Relaxed structures: R-3c LaAlO3(10-14) on Fm-3m K2O(110)

2 cells of LaAlO3(10-14) on 3 of K2O(110), with [20-2-1] along [1-1-2]; the film is strained by +2.6% and +2.5% in the plane and −1.1% along its normal. The learned potential PET-MAD placed the film on the substrate, for up to three pairs of terminations. DFT then relaxed up to 6 Å on each side of the interface, with the rest of the substrate held and the rest of the film rigid, and the same atoms of each slab alone.

The interface (28 Al, 54 K, 28 La and 111 O atoms), relaxed in r2SCAN+rVV10:
221
Lattice="4.477 6.3315 0 -8.9541 6.3315 0 0 0 51.2" pbc="T T F"
K -6.712 4.839 6.666
K -2.235 4.839 6.666
K 2.242 4.839 6.666
K -6.715 7.825 6.668
K -2.237 7.825 6.668
K 2.24 7.825 6.668
O -4.48 6.33 6.945
O -0.002 6.33 6.945
O 4.475 6.33 6.945
O -2.243 3.165 8.859
O 2.234 3.165 8.859
O -2.243 9.497 8.859
K -0.002 1.598 8.992
K -4.476 4.733 8.996
K 0.001 4.733 8.996
K -4.479 7.929 8.992
K -0.002 7.929 8.992
K -4.476 11.064 8.996
O 0 0 11.207
K -2.239 1.583 11.207
K -6.716 4.749 11.207
K -2.239 4.749 11.207
K 2.239 4.749 11.207
O -4.477 6.332 11.207
O 0 6.332 11.207
K -6.716 7.914 11.207
K -2.239 7.914 11.207
K 0 1.583 13.446
O -2.239 3.166 13.446
O 2.239 3.166 13.446
K -4.477 4.749 13.446
K 0 4.749 13.446
K -4.477 7.914 13.446
K 0 7.914 13.446
O -2.239 9.497 13.446
K -4.477 11.08 13.446
O 0 0 15.684
K -2.239 1.583 15.684
K -6.716 4.749 15.684
K -2.239 4.749 15.684
K 2.239 4.749 15.684
O -4.477 6.332 15.684
O 0 6.332 15.684
K -6.716 7.914 15.684
K -2.239 7.914 15.684
K 0 1.583 17.923
O -2.239 3.166 17.923
O 2.239 3.166 17.923
K -4.477 4.749 17.923
K 0 4.749 17.923
K -4.477 7.914 17.923
K 0 7.914 17.923
O -2.239 9.497 17.923
K -4.477 11.08 17.923
O 0.004 6.316 20.014
K 2.231 4.722 20.083
K -2.276 7.934 20.115
K -2.104 1.587 20.168
K -6.584 4.769 20.221
K -2.392 4.757 20.23
O -4.459 6.371 20.198
K -6.77 7.855 20.221
O -4.506 12.614 20.197
K 0.082 7.926 22.045
K -0.032 4.567 22.057
K -4.488 11.001 22.212
O -6.64 9.261 22.421
O -2.304 9.611 22.438
O -2.283 3.164 22.487
K -4.405 7.84 22.456
K -0.067 1.573 22.883
K -4.524 4.697 23.026
O 0.189 6.179 23.93
K 2.165 4.694 24.294
K -1.788 7.781 24.312
K 1.7 8.024 24.714
K -1.604 4.731 24.908
O -3.92 6.597 25.034
K -6.375 7.611 25.021
K -3.425 10.601 25.114
O 4.106 6.369 25.202
O -1.242 2.475 26.646
O -5.986 5.215 26.641
O -6.14 10.162 26.609
O -1.591 7.4 26.753
La 3.238 6.34 27.234
La -3.758 6.364 27.216
O -1.421 4.826 27.729
O -5.903 7.762 27.718
O 0.812 7.975 27.694
La 0.746 3.216 27.788
Al -0.463 6.484 27.842
O -3.818 11.025 27.805
Al -2.421 3.079 27.869
Al -6.936 6.142 27.868
Al -5.017 9.512 27.877
La -1.427 9.469 27.859
O -3.776 4.077 28.749
O 0.939 5.491 28.73
O -8.288 7.204 28.705
O -3.598 8.586 28.764
O -1.58 2.461 29.308
O -6.127 5.53 29.325
O -1.274 7.032 29.349
O -5.898 10.059 29.311
Al -0.36 1.546 30.365
O 0.682 3.207 30.35
Al -4.801 4.747 30.375
Al 1.908 4.745 30.351
La -1.47 4.787 30.379
O 3.107 6.243 30.397
O -3.769 6.353 30.43
La -5.892 7.836 30.4
Al -2.591 7.857 30.37
La 0.836 7.889 30.391
O -1.382 9.424 30.369
La -3.763 11.064 30.403
O -3.526 3.898 31.527
O 0.702 5.672 31.524
O -8 7.077 31.516
O -3.775 8.837 31.53
O -1.386 2.163 31.855
O -5.857 5.348 31.858
O -1.651 7.114 31.867
O -6.118 10.284 31.851
Al -2.582 3.131 33.018
La 0.774 3.133 33.019
O -1.325 4.614 33.012
Al -7.059 6.297 33.018
La -3.704 6.299 33.019
Al -0.344 6.298 33.018
La 3.016 6.298 33.018
O -5.802 7.78 33.012
O 0.638 7.981 33.021
Al -4.821 9.464 33.018
La -1.461 9.464 33.018
O -3.839 11.147 33.021
O 0.913 5.548 34.248
O -3.564 8.714 34.248
O -3.701 4.077 34.252
O -8.178 7.243 34.252
O -1.603 2.29 34.425
O -6.08 5.456 34.425
O -1.463 6.93 34.428
O -5.94 10.096 34.428
Al -0.348 1.544 35.659
O 0.633 3.227 35.663
Al -4.825 4.71 35.659
La -1.465 4.709 35.66
Al 1.891 4.708 35.659
O 3.148 6.191 35.654
O -3.844 6.393 35.663
La -5.942 7.875 35.66
Al -2.586 7.874 35.659
La 0.769 7.876 35.661
O -1.329 9.357 35.654
La -3.708 11.041 35.661
O -3.568 3.959 36.89
O 0.771 5.654 36.894
O -8.045 7.125 36.89
O -3.706 8.82 36.894
O -1.467 2.176 37.07
O -5.944 5.342 37.07
O -1.608 7.033 37.067
O -6.085 10.199 37.067
Al -2.59 3.119 38.301
La 0.765 3.121 38.302
O -1.333 4.602 38.295
Al -7.067 6.285 38.301
La -3.712 6.287 38.302
Al -0.352 6.287 38.301
La 3.007 6.286 38.302
O -5.81 7.768 38.295
O 0.629 7.969 38.304
Al -4.829 9.452 38.301
La -1.47 9.452 38.302
O -3.848 11.135 38.304
O -3.796 4.083 39.452
O 0.955 5.464 39.451
O -8.273 7.249 39.452
O -3.522 8.63 39.451
O -1.641 2.339 39.778
O -6.118 5.504 39.778
O -1.404 6.918 39.778
O -5.881 10.084 39.778
Al -0.352 1.53 40.945
Al -4.829 4.696 40.945
La -1.464 4.689 40.933
Al 1.882 4.698 40.944
La -5.941 7.855 40.933
Al -2.595 7.864 40.944
La 0.75 7.87 40.932
La -3.727 11.036 40.932
O 0.676 3.173 40.963
O 3.09 6.215 40.96
O -3.802 6.339 40.963
O -1.387 9.38 40.96
O -3.542 3.848 41.978
O 0.657 5.631 41.978
O -8.019 7.014 41.978
O -3.82 8.797 41.978
O -1.402 2.194 42.556
O -5.879 5.36 42.556
O -1.617 7.095 42.551
O -6.094 10.26 42.551
Al -2.77 3.242 43.486
Al -0.171 6.155 43.487
Al -7.247 6.408 43.486
Al -4.648 9.32 43.487
La 0.736 3.12 43.648
O -1.418 4.641 43.562
La -3.741 6.286 43.648
La 3.02 6.254 43.65
O -5.895 7.807 43.562
O 0.695 7.894 43.565
La -1.457 9.42 43.65
O -3.782 11.059 43.565
O 0.513 0.946 44.554
O -3.964 4.112 44.554
O 1.044 5.317 44.556
O -3.433 8.483 44.556

The strained slab of R-3c LaAlO3(10-14) alone (28 Al, 28 La and 84 O atoms), relaxed in r2SCAN+rVV10:
140
Lattice="4.477 6.3315 0 -8.9541 6.3315 0 0 0 32" pbc="T T F"
O -1.2 2.147 7.099
O 2.753 4.102 7.101
O -5.677 5.313 7.099
O -1.724 7.267 7.101
La 0.782 3.16 7.997
La -3.696 6.326 7.997
La 3.047 6.307 7.997
La -1.431 9.473 7.997
O -1.393 4.694 8.089
O -5.871 7.86 8.089
O 0.742 7.931 8.091
O -3.734 11.096 8.091
Al -2.389 3.01 8.166
Al -6.866 6.176 8.166
Al -0.515 6.432 8.167
Al -4.992 9.598 8.167
O -3.766 4.053 9.092
O 0.928 5.48 9.093
O -8.244 7.218 9.091
O -3.549 8.645 9.093
O -1.624 2.407 9.675
O -6.101 5.573 9.675
O -1.338 6.95 9.676
O -5.815 10.116 9.676
Al -0.337 1.555 10.71
O 0.701 3.199 10.686
Al -4.814 4.721 10.71
La -1.439 4.717 10.724
Al 1.908 4.718 10.71
O 3.113 6.242 10.682
O -3.776 6.365 10.687
La -5.916 7.884 10.724
Al -2.569 7.883 10.71
La 0.779 7.899 10.722
O -1.365 9.408 10.681
La -3.698 11.065 10.722
O -3.523 3.909 11.872
O 0.714 5.668 11.872
O -8 7.075 11.872
O -3.763 8.834 11.872
O -1.37 2.166 12.202
O -5.847 5.331 12.201
O -1.647 7.117 12.204
O -6.124 10.283 12.204
Al -2.576 3.13 13.359
La 0.779 3.131 13.361
O -1.319 4.612 13.354
Al -7.053 6.295 13.359
La -3.698 6.297 13.361
Al -0.338 6.297 13.359
La 3.022 6.296 13.36
O -5.796 7.778 13.354
O 0.644 7.98 13.363
Al -4.815 9.463 13.359
La -1.455 9.462 13.36
O -3.834 11.145 13.363
O -3.696 4.075 14.594
O 0.919 5.547 14.59
O -8.173 7.241 14.594
O -3.558 8.712 14.59
O -1.598 2.288 14.767
O -6.075 5.454 14.767
O -1.457 6.929 14.77
O -5.934 10.094 14.77
Al -0.342 1.542 16.001
O 0.639 3.225 16.004
Al -4.819 4.708 16.001
La -1.46 4.707 16.002
Al 1.897 4.707 16.001
O 3.154 6.189 15.995
O -3.838 6.391 16.004
La -5.937 7.873 16.002
Al -2.58 7.872 16.001
La 0.775 7.874 16.002
O -1.323 9.355 15.995
La -3.702 11.04 16.002
O -3.562 3.958 17.232
O 0.777 5.652 17.236
O -8.039 7.123 17.232
O -3.7 8.818 17.236
O -1.462 2.174 17.412
O -5.939 5.34 17.412
O -1.602 7.031 17.409
O -6.079 10.197 17.409
Al -2.585 3.118 18.643
La 0.771 3.119 18.644
O -1.327 4.6 18.637
Al -7.062 6.283 18.643
La -3.706 6.285 18.644
Al -0.347 6.285 18.643
La 3.013 6.284 18.644
O -5.804 7.766 18.637
O 0.635 7.968 18.646
Al -4.824 9.45 18.643
La -1.464 9.45 18.644
O -3.842 11.133 18.646
O -3.79 4.081 19.794
O 0.961 5.463 19.793
O -8.267 7.247 19.794
O -3.516 8.628 19.793
O -1.635 2.337 20.12
O -6.112 5.503 20.12
O -1.398 6.916 20.119
O -5.876 10.082 20.119
Al -0.347 1.528 21.286
O 0.681 3.171 21.305
Al -4.824 4.694 21.286
La -1.458 4.687 21.275
Al 1.888 4.696 21.286
O 3.096 6.213 21.302
O -3.796 6.337 21.305
La -5.935 7.853 21.275
Al -2.589 7.862 21.286
La 0.756 7.869 21.274
O -1.381 9.379 21.302
La -3.721 11.034 21.274
O -3.536 3.846 22.32
O 0.663 5.629 22.319
O -8.013 7.012 22.32
O -3.814 8.795 22.319
O -1.396 2.192 22.897
O -5.873 5.358 22.897
O -1.611 7.093 22.893
O -6.088 10.258 22.893
Al -2.764 3.24 23.828
Al -0.165 6.153 23.828
Al -7.241 6.406 23.828
Al -4.642 9.319 23.828
O -1.413 4.639 23.904
O -5.889 7.805 23.904
O 0.701 7.892 23.907
O -3.776 11.058 23.907
La 0.742 3.118 23.99
La -3.735 6.284 23.99
La 3.026 6.252 23.991
La -1.451 9.418 23.991
O 0.519 0.944 24.896
O -3.958 4.11 24.896
O 1.05 5.315 24.898
O -3.427 8.481 24.898

The interface (28 Al, 54 K, 28 La and 111 O atoms), relaxed in r2SCAN+rVV10:
221
Lattice="4.477 6.3315 0 -8.9541 6.3315 0 0 0 51.2" pbc="T T F"
K -6.712 4.839 6.61
K -2.235 4.839 6.61
K 2.242 4.839 6.61
K -6.715 7.825 6.612
K -2.237 7.825 6.612
K 2.24 7.825 6.612
O -4.48 6.33 6.889
O -0.002 6.33 6.889
O 4.475 6.33 6.889
O -2.243 3.165 8.803
O 2.234 3.165 8.803
O -2.243 9.497 8.803
K -0.002 1.598 8.936
K -4.476 4.733 8.94
K 0.001 4.733 8.94
K -4.479 7.929 8.936
K -0.002 7.929 8.936
K -4.476 11.064 8.94
O 0 0 11.152
K -2.239 1.583 11.152
K -6.716 4.749 11.152
K -2.239 4.749 11.152
K 2.239 4.749 11.152
O -4.477 6.332 11.152
O 0 6.332 11.152
K -6.716 7.914 11.152
K -2.239 7.914 11.152
K 0 1.583 13.39
O -2.239 3.166 13.39
O 2.239 3.166 13.39
K -4.477 4.749 13.39
K 0 4.749 13.39
K -4.477 7.914 13.39
K 0 7.914 13.39
O -2.239 9.497 13.39
K -4.477 11.08 13.39
O 0 0 15.629
K -2.239 1.583 15.629
K -6.716 4.749 15.629
K -2.239 4.749 15.629
K 2.239 4.749 15.629
O -4.477 6.332 15.629
O 0 6.332 15.629
K -6.716 7.914 15.629
K -2.239 7.914 15.629
K 0 1.583 17.868
O -2.239 3.166 17.868
O 2.239 3.166 17.868
K -4.477 4.749 17.868
K 0 4.749 17.868
K -4.477 7.914 17.868
K 0 7.914 17.868
O -2.239 9.497 17.868
K -4.477 11.08 17.868
O -4.479 6.33 19.916
K -2.249 4.75 20.001
K -6.726 7.901 19.981
O 0.027 0.071 20.139
O -0.022 6.244 20.134
K -2.389 11.07 20.139
K 2.35 4.782 20.23
K -2.056 7.906 20.199
K 2.123 7.872 20.276
K -4.478 8.154 21.882
K -4.553 4.721 21.978
K 0.171 1.584 22.257
K -0.125 4.753 22.272
O -2.195 9.514 22.428
O 2.134 3.373 22.475
O -2.115 2.914 22.607
K -0.042 8.034 23.143
K -4.289 11.065 23.05
O -4.492 6.512 23.673
K -2.663 4.869 24.372
K -6.347 8.036 24.481
K -2.837 8.075 24.702
K -5.84 4.774 24.916
K -1.216 1.516 25
K 1.276 4.658 24.965
O -7.958 6.189 25.226
O -0.684 6.24 25.293
O 0.895 2.619 26.608
O 2.978 5.658 26.588
O -1.217 8.999 26.614
O -3.543 5.523 26.734
La -8.192 6.516 27.331
La -1.368 6.575 27.32
O -1.64 1.946 27.605
O -3.656 8.141 27.617
O -6.042 5.085 27.778
Al -2.405 9.634 27.835
Al -0.226 3.293 27.879
La -3.749 3.446 27.856
O 0.827 4.936 27.931
Al -4.643 6.468 27.85
Al 2.033 6.486 27.869
La -6.026 9.816 27.868
O -1.517 4.296 28.834
O -5.948 7.518 28.792
O 0.724 7.341 28.912
O -3.78 10.459 28.878
O 3.1 5.914 29.178
O -1.437 9.041 29.211
O 0.621 2.55 29.272
O -3.855 5.794 29.326
O -6.041 9.811 30.338
La -1.443 1.797 30.439
O -3.537 3.294 30.388
La -5.947 4.988 30.418
Al -2.527 4.99 30.381
La 0.762 5.012 30.399
Al -7.039 8.088 30.366
La -3.633 8.136 30.38
Al -0.338 8.12 30.388
Al -4.768 11.343 30.378
O -7.967 6.426 30.471
O -1.515 6.609 30.455
O -1.259 4.169 31.573
O -5.708 7.376 31.558
O 3.109 5.858 31.709
O 0.755 7.258 31.699
O -1.37 9.019 31.719
O -3.754 10.386 31.688
O 0.867 2.421 31.844
O -3.604 5.581 31.863
O -1.57 1.893 33.026
La -3.666 3.378 33.033
Al -0.309 3.38 33.032
O 0.95 4.866 33.035
O -6.047 5.059 33.026
La -8.143 6.543 33.033
Al -4.786 6.545 33.032
La -1.429 6.547 33.033
Al 1.928 6.545 33.032
O -3.527 8.032 33.035
La -5.906 9.713 33.033
Al -2.549 9.711 33.032
O -1.435 4.315 34.262
O 3.193 5.805 34.266
O -5.912 7.481 34.262
O -1.284 8.971 34.266
O 0.66 2.535 34.442
O -3.817 5.701 34.442
O 0.809 7.187 34.439
O -3.668 10.353 34.439
La -1.434 1.792 35.674
O -3.531 3.277 35.677
La -5.911 4.958 35.674
Al -2.553 4.956 35.674
La 0.807 4.955 35.675
O -8.008 6.443 35.677
O -1.575 6.636 35.668
Al -7.03 8.122 35.674
La -3.67 8.12 35.675
Al -0.313 8.122 35.674
O -6.052 9.802 35.668
Al -4.79 11.288 35.674
O -1.289 4.216 36.908
O 3.037 5.892 36.904
O -5.766 7.382 36.908
O -1.44 9.057 36.904
O 0.805 2.433 37.081
O -3.673 5.598 37.081
O 0.655 7.277 37.084
O -3.822 10.443 37.084
O -1.579 1.881 38.31
La -3.675 3.366 38.317
Al -0.318 3.367 38.316
O 0.942 4.854 38.319
O -6.056 5.047 38.31
La -8.152 6.531 38.317
Al -4.795 6.533 38.316
La -1.438 6.535 38.316
Al 1.919 6.533 38.315
O -3.535 8.02 38.319
La -5.915 9.701 38.316
Al -2.558 9.699 38.315
O 3.233 5.738 39.475
O -1.244 8.904 39.475
O 0.738 2.476 39.612
O -1.374 4.252 39.644
O -3.739 5.642 39.612
O -5.851 7.418 39.644
O 0.84 7.151 39.774
O -3.637 10.317 39.774
La -1.459 1.825 40.909
La -5.936 4.991 40.909
O -3.532 3.256 40.952
Al -2.574 4.954 40.964
La 0.747 4.952 40.979
O -8.009 6.421 40.952
O -1.553 6.613 40.983
Al -7.051 8.12 40.964
La -3.73 8.118 40.979
Al -0.321 8.115 40.963
O -6.03 9.779 40.983
Al -4.798 11.28 40.963
O 2.968 5.94 42.018
O -1.51 9.105 42.018
O 0.643 2.509 42.107
O -3.834 5.675 42.107
O -1.448 4.263 42.438
O -5.925 7.428 42.438
O 0.632 7.335 42.543
O -3.845 10.501 42.543
Al -0.208 3.243 43.512
O 0.844 4.898 43.538
Al -4.685 6.408 43.512
Al 2.048 6.484 43.483
O -3.633 8.064 43.538
Al -2.429 9.65 43.483
O -1.602 1.907 43.63
La -3.759 3.429 43.632
O -6.079 5.072 43.63
La -8.236 6.595 43.632
La -1.586 6.635 43.698
La -6.063 9.801 43.698
O 0.999 2.388 44.618
O -3.478 5.553 44.618
O 3.258 5.627 44.562
O -1.219 8.793 44.562

The strained slab of R-3c LaAlO3(10-14) alone (28 Al, 28 La and 84 O atoms), relaxed in r2SCAN+rVV10:
140
Lattice="4.477 6.3315 0 -8.9541 6.3315 0 0 0 32" pbc="T T F"
O 1.004 2.412 7.113
O -3.473 5.577 7.112
O 3.296 5.628 7.056
O -1.181 8.794 7.055
O -1.596 1.913 8.037
La -3.727 3.423 8.032
O -6.073 5.078 8.037
La -8.204 6.588 8.032
La -1.545 6.639 7.959
La -6.022 9.804 7.959
O 0.873 4.934 8.122
O -3.604 8.1 8.121
Al -0.201 3.265 8.184
Al -4.678 6.431 8.184
Al 2.098 6.475 8.156
Al -2.379 9.641 8.156
O -1.48 4.323 9.13
O -5.957 7.489 9.13
O 0.707 7.307 9.212
O -3.77 10.473 9.212
O 3.062 5.927 9.564
O -1.416 9.092 9.563
O 0.602 2.58 9.651
O -3.874 5.746 9.651
O -3.503 3.273 10.711
Al -2.541 4.962 10.708
La 0.796 5.002 10.688
O -7.98 6.439 10.711
O -1.546 6.628 10.674
Al -7.018 8.127 10.708
Al -0.317 8.139 10.707
La -3.682 8.168 10.688
O -6.023 9.794 10.674
Al -4.794 11.305 10.706
La -1.461 1.802 10.764
La -5.938 4.968 10.764
O -1.242 4.195 11.892
O -5.719 7.361 11.892
O 0.742 7.232 12.015
O -3.735 10.398 12.015
O 3.129 5.843 12.059
O -1.348 9.009 12.059
O 0.88 2.406 12.192
O -3.597 5.572 12.192
O -1.568 1.891 13.354
La -3.664 3.375 13.361
Al -0.307 3.377 13.36
O 0.953 4.863 13.363
O -6.045 5.056 13.354
La -8.141 6.541 13.361
Al -4.784 6.543 13.36
La -1.427 6.544 13.361
Al 1.93 6.543 13.36
O -3.524 8.029 13.363
La -5.904 9.71 13.361
Al -2.547 9.708 13.36
O -1.433 4.312 14.591
O 3.195 5.802 14.594
O -5.91 7.478 14.591
O -1.282 8.968 14.594
O 0.662 2.532 14.77
O -3.815 5.698 14.77
O 0.811 7.185 14.767
O -3.666 10.35 14.767
La -1.431 1.79 16.003
O -3.529 3.274 16.005
La -5.908 4.955 16.003
Al -2.551 4.954 16.002
La 0.809 4.952 16.003
O -8.006 6.44 16.005
O -1.572 6.633 15.996
Al -7.028 8.119 16.002
La -3.668 8.118 16.003
Al -0.311 8.119 16.002
O -6.049 9.799 15.996
Al -4.788 11.285 16.002
O -1.286 4.213 17.236
O 3.04 5.889 17.232
O -5.764 7.379 17.236
O -1.437 9.055 17.232
O 0.807 2.43 17.409
O -3.67 5.596 17.409
O 0.658 7.275 17.412
O -3.819 10.441 17.412
O -1.577 1.879 18.638
La -3.672 3.363 18.645
Al -0.315 3.365 18.644
O 0.944 4.851 18.647
O -6.054 5.044 18.638
La -8.149 6.529 18.645
Al -4.792 6.53 18.644
La -1.436 6.532 18.644
Al 1.922 6.53 18.643
O -3.533 8.017 18.647
La -5.913 9.698 18.644
Al -2.555 9.696 18.643
O 3.236 5.735 19.803
O -1.242 8.901 19.803
O 0.74 2.474 19.94
O -3.737 5.639 19.94
O -1.372 4.25 19.973
O -5.849 7.415 19.973
O 0.842 7.149 20.102
O -3.635 10.314 20.102
La -1.457 1.823 21.237
La -5.934 4.988 21.237
O -3.529 3.253 21.28
La 0.749 4.95 21.307
Al -2.572 4.951 21.292
O -8.007 6.419 21.28
O -1.551 6.611 21.311
Al -7.049 8.117 21.292
La -3.728 8.116 21.307
Al -0.318 8.112 21.291
O -6.028 9.777 21.311
Al -4.795 11.278 21.291
O 2.97 5.937 22.346
O -1.507 9.103 22.346
O 0.645 2.506 22.435
O -3.832 5.672 22.435
O -1.446 4.26 22.766
O -5.923 7.426 22.766
O 0.635 7.332 22.871
O -3.842 10.498 22.871
Al -0.206 3.24 23.84
Al -4.683 6.406 23.84
Al 2.05 6.481 23.811
Al -2.427 9.647 23.811
O 0.847 4.895 23.866
O -3.631 8.061 23.866
O -1.6 1.904 23.958
La -3.757 3.426 23.96
O -6.077 5.07 23.958
La -8.234 6.592 23.96
La -1.584 6.633 24.026
La -6.061 9.798 24.026
O 1.001 2.385 24.947
O -3.476 5.551 24.947
O 3.26 5.625 24.89
O -1.217 8.79 24.89

The interface (28 Al, 54 K, 28 La and 111 O atoms), relaxed in r2SCAN+rVV10:
221
Lattice="4.477 6.3315 0 -8.9541 6.3315 0 0 0 51.2" pbc="T T F"
K -6.712 4.839 6.531
K -2.235 4.839 6.531
K 2.242 4.839 6.531
K -6.715 7.825 6.533
K -2.237 7.825 6.533
K 2.24 7.825 6.533
O -4.48 6.33 6.81
O -0.002 6.33 6.81
O 4.475 6.33 6.81
O -2.243 3.165 8.724
O 2.234 3.165 8.724
O -2.243 9.497 8.724
K -0.002 1.598 8.857
K -4.476 4.733 8.861
K 0.001 4.733 8.861
K -4.479 7.929 8.857
K -0.002 7.929 8.857
K -4.476 11.064 8.861
O 0 0 11.073
K -2.239 1.583 11.073
K -6.716 4.749 11.073
K -2.239 4.749 11.073
K 2.239 4.749 11.073
O -4.477 6.332 11.073
O 0 6.332 11.073
K -6.716 7.914 11.073
K -2.239 7.914 11.073
K 0 1.583 13.311
O -2.239 3.166 13.311
O 2.239 3.166 13.311
K -4.477 4.749 13.311
K 0 4.749 13.311
K -4.477 7.914 13.311
K 0 7.914 13.311
O -2.239 9.497 13.311
K -4.477 11.08 13.311
O 0 0 15.55
K -2.239 1.583 15.55
K -6.716 4.749 15.55
K -2.239 4.749 15.55
K 2.239 4.749 15.55
O -4.477 6.332 15.55
O 0 6.332 15.55
K -6.716 7.914 15.55
K -2.239 7.914 15.55
K 0 1.583 17.788
O -2.239 3.166 17.788
O 2.239 3.166 17.788
K -4.477 4.749 17.788
K 0 4.749 17.788
K -4.477 7.914 17.788
K 0 7.914 17.788
O -2.239 9.497 17.788
K -4.477 11.08 17.788
O -4.487 6.325 19.948
O 0.002 0.004 19.967
K -2.194 4.739 20.038
K 2.209 4.769 20.03
K -6.707 7.919 19.986
K -2.208 7.886 20.026
K 2.188 7.917 20.045
K -2.266 11.069 19.991
O -0.003 6.329 20.123
K 0.023 1.577 22.12
K -4.514 4.756 22.098
K -4.469 7.984 22.135
K -4.505 11.024 22.186
O -2.243 3.168 22.276
O 2.174 3.232 22.257
O -2.198 9.434 22.257
K 0.041 4.738 22.427
K -0.065 7.933 22.443
O -4.556 6.461 24.158
O -4.436 12.546 24.223
K -6.648 4.83 24.336
K -6.797 7.85 24.334
K -2.004 1.423 24.362
K -2.503 4.915 24.364
K 2.486 4.69 24.844
K -2.586 7.978 24.846
O -0.014 6.351 24.951
O -2.215 5.358 26.801
O 2.102 7.59 26.809
O -6.54 8.726 26.762
O -2.538 10.5 26.787
La -0.046 6.403 27.108
O 2.102 4.939 27.687
O -2.421 8.002 27.727
La -6.823 6.406 27.774
O 0.08 1.607 27.922
Al 1.231 3.162 27.927
La -2.36 3.289 27.94
O -4.576 4.795 27.901
Al -3.299 6.279 27.91
Al 3.142 6.594 27.908
La -4.552 9.56 27.855
Al -1.374 9.697 27.94
O -0.165 4.068 28.916
O -4.7 7.245 28.881
O -0.07 8.667 28.897
O -4.52 11.816 28.89
O -2.436 5.764 29.384
O 2.338 7.199 29.384
O -6.778 9.027 29.353
O -2.22 10.324 29.37
O -6.919 6.524 30.392
La -0.074 1.703 30.508
O -2.436 3.341 30.456
La -4.573 4.843 30.512
Al -1.199 4.909 30.46
La 2.104 4.912 30.467
Al -5.697 8.05 30.487
La -2.284 7.971 30.465
Al 1.031 7.97 30.456
O -4.426 9.499 30.497
Al -3.429 11.161 30.486
O 0.022 6.362 30.561
O -0.116 3.95 31.742
O -4.606 7.104 31.741
O -0.192 8.771 31.729
O -4.661 11.925 31.73
O -2.221 5.715 31.859
O 2.179 7.368 31.861
O -6.707 8.864 31.853
O -2.291 10.566 31.866
O 0.052 1.594 33.119
La -2.327 3.279 33.126
Al 1.033 3.279 33.125
O -4.425 4.76 33.119
O 2.014 4.961 33.128
La -6.804 6.445 33.126
Al -3.444 6.444 33.125
La -0.085 6.444 33.126
Al 3.272 6.443 33.125
O -2.463 8.127 33.128
La -4.562 9.61 33.126
Al -1.205 9.609 33.125
O -2.187 5.694 34.356
O 2.152 7.388 34.36
O -6.664 8.86 34.356
O -2.325 10.554 34.36
O -0.087 3.91 34.536
O -4.564 7.076 34.536
O -0.227 8.767 34.532
O -4.704 11.933 34.532
La -0.089 1.689 35.768
O -2.467 3.373 35.77
La -4.566 4.855 35.768
Al -1.21 4.854 35.767
La 2.146 4.856 35.768
O 0.048 6.337 35.761
O -6.944 6.538 35.77
Al -5.687 8.02 35.767
La -2.331 8.021 35.768
Al 1.028 8.021 35.767
O -4.429 9.502 35.761
Al -3.449 11.187 35.767
O -2.329 5.8 37.001
O 2.286 7.271 36.997
O -6.806 8.965 37.001
O -2.191 10.437 36.997
O -0.231 4.013 37.174
O -4.708 7.178 37.174
O -0.091 8.653 37.177
O -4.568 11.819 37.177
O 0.043 1.582 38.403
La -2.336 3.267 38.41
Al 1.024 3.266 38.409
O -4.434 4.748 38.403
O 2.006 4.949 38.412
La -6.813 6.432 38.41
Al -3.453 6.432 38.409
La -0.093 6.432 38.409
Al 3.263 6.431 38.409
O -2.471 8.115 38.412
La -4.57 9.598 38.409
Al -1.214 9.597 38.409
O -0.216 3.999 39.659
O -4.693 7.165 39.659
O -0.102 8.676 39.659
O -4.579 11.841 39.659
O -2.309 5.756 39.787
O 2.25 7.288 39.788
O -6.787 8.922 39.787
O -2.227 10.454 39.788
La -0.093 1.679 41.046
La -4.57 4.845 41.046
La 2.14 4.849 41.046
La -2.337 8.015 41.046
O -2.446 3.355 41.072
Al -1.192 4.835 41.054
O 0.03 6.352 41.065
O -6.923 6.521 41.072
Al -5.669 8.001 41.054
Al 1.008 8.029 41.056
O -4.447 9.518 41.065
Al -3.469 11.195 41.056
O -0.019 3.908 42.14
O -4.496 7.074 42.14
O -0.258 8.821 42.142
O -4.735 11.986 42.142
O -2.19 5.658 42.627
O 2.117 7.357 42.624
O -6.667 8.824 42.627
O -2.36 10.523 42.624
Al 0.841 3.4 43.623
Al 3.456 6.298 43.623
Al -3.636 6.566 43.623
Al -1.021 9.464 43.623
O 0.004 1.638 43.7
O -4.473 4.804 43.7
O 2.074 4.925 43.703
O -2.403 8.091 43.703
La -2.336 3.305 43.757
La -0.053 6.438 43.758
La -6.813 6.47 43.757
La -4.53 9.604 43.758
O -0.389 4.234 44.689
O -4.866 7.4 44.689
O 0.177 8.585 44.69
O -4.301 11.751 44.69
